Relaxed structures: I-42d CuBSe2(110) on Fm-3m MgO(100)

2 cells of CuBSe2(110) on 8 of MgO(100), with [1-1-1] along [011]; the film is strained by +0.3% and −2.9% in the plane and +1.1% along its normal. The learned potential PET-MAD placed the film on the substrate, for up to three pairs of terminations. DFT then relaxed up to 6 Å on each side of the interface, with the rest of the substrate held and the rest of the film rigid, and the same atoms of each slab alone.

The interface (20 B, 20 Cu, 72 Mg, 72 O and 40 Se atoms), relaxed in r2SCAN+rVV10:
224
Lattice="-5.9181 0 0 -2.9591 -11.8363 0 0 0 51.2" pbc="T T F"
O -7.4 -10.357 6.857
O -4.441 -10.357 6.857
Mg -5.921 -8.878 6.873
Mg -2.962 -8.878 6.873
O -7.4 -7.398 6.857
O -4.441 -7.398 6.857
Mg -5.921 -5.918 6.873
Mg -2.962 -5.918 6.873
O -4.441 -4.439 6.857
O -1.482 -4.439 6.857
Mg -5.921 -2.959 6.873
Mg -2.962 -2.959 6.873
O -4.441 -1.48 6.857
O -1.482 -1.48 6.857
Mg -2.962 0 6.873
Mg -0.003 0 6.873
Mg -7.4 -10.357 8.961
Mg -4.441 -10.357 8.961
O -5.921 -8.878 8.98
O -2.962 -8.878 8.98
Mg -7.4 -7.398 8.961
Mg -4.441 -7.398 8.961
O -5.921 -5.919 8.98
O -2.962 -5.919 8.98
Mg -4.441 -4.439 8.961
Mg -1.482 -4.439 8.961
O -5.921 -2.96 8.98
O -2.962 -2.96 8.98
Mg -4.441 -1.48 8.961
Mg -1.482 -1.48 8.961
O -2.962 -0.001 8.98
O -0.003 -0.001 8.98
O -7.399 -10.357 11.073
O -4.44 -10.357 11.073
Mg -5.92 -8.878 11.056
Mg -2.961 -8.878 11.056
O -7.399 -7.398 11.073
O -4.44 -7.398 11.073
Mg -5.92 -5.919 11.056
Mg -2.961 -5.919 11.056
O -4.44 -4.439 11.073
O -1.481 -4.439 11.073
Mg -5.92 -2.959 11.056
Mg -2.961 -2.959 11.056
O -4.44 -1.48 11.073
O -1.481 -1.48 11.073
Mg -2.961 0 11.056
Mg -0.002 0 11.056
Mg -7.398 -10.357 13.156
Mg -4.439 -10.357 13.156
O -5.918 -8.877 13.156
O -2.959 -8.877 13.156
Mg -7.398 -7.398 13.156
Mg -4.439 -7.398 13.156
O -5.918 -5.918 13.156
O -2.959 -5.918 13.156
Mg -4.439 -4.439 13.156
Mg -1.48 -4.439 13.156
O -5.918 -2.959 13.156
O -2.959 -2.959 13.156
Mg -4.439 -1.48 13.156
Mg -1.48 -1.48 13.156
O -2.959 0 13.156
O 0 0 13.156
O -7.398 -10.357 15.248
O -4.439 -10.357 15.248
Mg -5.918 -8.877 15.248
Mg -2.959 -8.877 15.248
O -7.398 -7.398 15.248
O -4.439 -7.398 15.248
Mg -5.918 -5.918 15.248
Mg -2.959 -5.918 15.248
O -4.439 -4.439 15.248
O -1.48 -4.439 15.248
Mg -5.918 -2.959 15.248
Mg -2.959 -2.959 15.248
O -4.439 -1.48 15.248
O -1.48 -1.48 15.248
Mg -2.959 0 15.248
Mg 0 0 15.248
Mg -7.398 -10.357 17.341
Mg -4.439 -10.357 17.341
O -5.918 -8.877 17.341
O -2.959 -8.877 17.341
Mg -7.398 -7.398 17.341
Mg -4.439 -7.398 17.341
O -5.918 -5.918 17.341
O -2.959 -5.918 17.341
Mg -4.439 -4.439 17.341
Mg -1.48 -4.439 17.341
O -5.918 -2.959 17.341
O -2.959 -2.959 17.341
Mg -4.439 -1.48 17.341
Mg -1.48 -1.48 17.341
O -2.959 0 17.341
O 0 0 17.341
O -7.397 -10.361 19.44
O -4.439 -10.362 19.439
Mg -5.918 -8.882 19.44
Mg -2.959 -8.882 19.44
O -7.398 -7.401 19.44
O -4.439 -7.402 19.44
Mg -5.918 -5.923 19.441
Mg -2.96 -5.923 19.44
O -4.439 -4.443 19.44
O -1.48 -4.443 19.441
Mg -5.917 -2.964 19.44
Mg -2.96 -2.964 19.441
O -4.438 -1.484 19.44
O -1.479 -1.485 19.44
Mg -5.918 -0.004 19.44
Mg -2.959 -0.004 19.441
Mg -7.397 -10.364 21.544
Mg -4.437 -10.364 21.542
O -5.917 -8.886 21.537
O -2.96 -8.885 21.535
Mg -7.398 -7.407 21.543
Mg -4.439 -7.409 21.544
O -5.916 -5.927 21.541
O -2.963 -5.925 21.537
Mg -4.439 -4.446 21.547
Mg -1.48 -4.447 21.541
O -5.916 -2.97 21.536
O -2.961 -2.968 21.541
Mg -4.438 -1.488 21.543
Mg -1.479 -1.491 21.544
O -5.917 -0.009 21.535
O -2.958 -0.009 21.538
Mg -5.924 -8.889 23.627
Mg -2.953 -8.887 23.631
O -7.403 -7.411 23.64
Mg -5.914 -5.944 23.635
Mg -2.965 -5.933 23.619
O -1.484 -4.446 23.65
Mg -5.916 -2.967 23.62
Mg -2.962 -2.965 23.644
O -1.472 -1.499 23.649
Mg -5.917 -0.012 23.622
Mg -2.958 -0.021 23.623
O -7.398 -10.369 23.659
O -4.431 -10.362 23.651
O -4.437 -7.413 23.674
O -4.441 -4.45 23.675
O -4.441 -1.489 23.665
Se -5.4 -11.33 26.433
Se -6.873 -5.399 26.398
Se -2.657 -8.232 27.07
Se -4.143 -2.311 27.059
Cu -4.782 -9.254 27.248
Cu -6.262 -3.339 27.251
B -2.289 -6.241 27.523
B -3.802 -0.321 27.535
Cu -6.151 -6.114 28.535
Se -8.184 -11.252 28.64
Se -3.739 -5.336 28.621
Cu -1.701 -0.206 28.562
B -7.995 -9.18 28.815
B -3.563 -3.264 28.808
Se -6.06 -8.492 29.039
Se -1.625 -2.579 29.038
Se -3.08 -8.513 30.527
Se -4.561 -2.602 30.524
B -5.035 -9.092 30.721
Cu -2.859 -6.17 30.674
B -6.516 -3.178 30.721
Cu -4.333 -0.263 30.681
Se -5.121 -11.176 30.856
Se -6.598 -5.262 30.852
Se -5.876 -8.224 32.395
Se -1.437 -2.306 32.395
Cu -8.04 -9.131 32.605
B -5.793 -6.151 32.582
Cu -3.601 -3.213 32.605
B -1.354 -0.233 32.582
Se -8.273 -11.471 32.752
Se -3.834 -5.553 32.752
Se -5.313 -11.466 34.294
Se -6.792 -5.548 34.294
Cu -5.073 -9.125 34.44
Cu -6.553 -3.207 34.44
B -2.831 -6.147 34.465
B -4.31 -0.229 34.465
Se -2.911 -8.221 34.651
Se -4.391 -2.303 34.651
Se -8.095 -11.183 36.164
Se -3.656 -5.265 36.164
B -8.012 -9.11 36.351
Cu -5.821 -6.172 36.374
B -3.573 -3.192 36.351
Cu -1.382 -0.254 36.374
Se -6.054 -8.512 36.521
Se -1.615 -2.594 36.521
Se -3.094 -8.507 38.062
Se -4.573 -2.589 38.062
B -5.05 -9.107 38.234
Cu -2.854 -6.165 38.209
B -6.53 -3.188 38.234
Cu -4.333 -0.247 38.209
Se -5.131 -11.18 38.42
Se -6.61 -5.262 38.42
Se -5.87 -8.219 39.964
Se -1.432 -2.301 39.964
Cu -8.035 -9.157 40.116
B -5.78 -6.138 40.098
Cu -3.597 -3.239 40.116
B -1.341 -0.22 40.098
Se -8.256 -11.495 40.279
Se -3.817 -5.577 40.279
Se -5.31 -11.448 41.784
Se -6.79 -5.53 41.784
B -2.797 -6.233 41.996
B -4.277 -0.315 41.996
Se -2.967 -8.316 42.175
Se -4.446 -2.398 42.175
Cu -5.372 -9.053 42.253
Cu -0.934 -3.135 42.253
B -7.524 -9.243 43.35
B -3.086 -3.325 43.35
Cu -5.536 -6.462 43.49
Cu -1.098 -0.544 43.49
Se -7.886 -11.239 43.724
Se -3.447 -5.32 43.724
Se -6.133 -8.48 44.447
Se -1.695 -2.562 44.447

The strained slab of I-42d CuBSe2(110) alone (20 B, 20 Cu and 40 Se atoms), relaxed in r2SCAN+rVV10:
80
Lattice="-5.9181 0 0 -2.9591 -11.8363 0 0 0 32" pbc="T T F"
Se -5.409 -11.502 6.939
Se -6.889 -5.584 6.938
Se -2.696 -8.348 7.682
Se -4.176 -2.429 7.683
Cu -4.794 -9.488 7.9
Cu -6.274 -3.57 7.9
B -2.33 -6.349 8.083
B -3.81 -0.43 8.084
Cu -6.122 -6.175 9.108
Cu -1.684 -0.257 9.11
Se -8.161 -11.344 9.232
Se -3.722 -5.426 9.231
B -7.991 -9.267 9.416
B -3.553 -3.349 9.417
Se -6.055 -8.571 9.623
Se -1.617 -2.653 9.623
Se -3.075 -8.602 11.127
Se -4.555 -2.684 11.127
B -5.035 -9.169 11.311
Cu -2.844 -6.263 11.282
B -6.515 -3.251 11.311
Cu -4.324 -0.345 11.282
Se -5.113 -11.257 11.44
Se -6.592 -5.339 11.44
Se -5.873 -8.3 12.989
Se -1.434 -2.381 12.989
Cu -8.037 -9.207 13.199
B -5.79 -6.227 13.175
Cu -3.598 -3.288 13.199
B -1.351 -0.308 13.175
Se -8.27 -11.547 13.346
Se -3.831 -5.629 13.346
Se -5.31 -11.542 14.887
Se -6.789 -5.623 14.887
Cu -5.07 -9.2 15.033
Cu -6.55 -3.282 15.033
B -2.828 -6.223 15.059
B -4.308 -0.305 15.059
Se -2.908 -8.297 15.245
Se -4.388 -2.379 15.245
Se -8.092 -11.259 16.758
Se -3.654 -5.341 16.758
B -8.009 -9.186 16.944
B -3.57 -3.268 16.944
Cu -5.818 -6.248 16.968
Cu -1.379 -0.329 16.968
Se -6.051 -8.588 17.114
Se -1.612 -2.67 17.114
Se -3.091 -8.583 18.656
Se -4.57 -2.664 18.656
B -5.047 -9.182 18.828
Cu -2.851 -6.241 18.802
B -6.527 -3.264 18.828
Cu -4.33 -0.323 18.802
Se -5.128 -11.256 19.014
Se -6.607 -5.338 19.014
Se -5.867 -8.295 20.557
Se -1.429 -2.377 20.557
Cu -8.032 -9.232 20.71
B -5.777 -6.214 20.691
Cu -3.594 -3.314 20.71
B -1.338 -0.296 20.691
Se -8.253 -11.571 20.873
Se -3.815 -5.653 20.873
Se -5.308 -11.524 22.377
Se -6.787 -5.606 22.377
B -2.794 -6.309 22.589
B -4.274 -0.391 22.589
Cu -5.369 -9.129 22.846
Se -2.964 -8.392 22.769
Cu -0.931 -3.211 22.846
Se -4.443 -2.474 22.769
B -7.521 -9.319 23.943
B -3.083 -3.401 23.943
Cu -5.533 -6.537 24.084
Cu -1.095 -0.619 24.084
Se -7.883 -11.314 24.318
Se -3.444 -5.396 24.318
Se -6.13 -8.556 25.041
Se -1.692 -2.638 25.041
